Relaxed crystal structures

CuSCN (R3m), relaxed in r2SCAN+rVV10:
{"group": "R3m", "cell": {"a": 3.752, "c": 16.378}, "sites": [["Cu", "3a", 0, 0, 0], ["C", "3a", 0, 0, 0.1858], ["N", "3a", 0, 0, 0.1146], ["S", "3a", 0, 0, 0.2872]]}

CuZn2AlS4 (I-4), relaxed in r2SCAN+rVV10:
{"group": "I-4", "cell": {"a": 5.313, "c": 10.628}, "sites": [["Cu", "2a", 0, 0, 0], ["Zn", "2b", 0, 0, 0.5], ["Zn", "2c", 0, 0.5, 0.25], ["Al", "2d", 0, 0.5, 0.75], ["S", "8g", 0.2533, 0.2417, 0.1255]]}
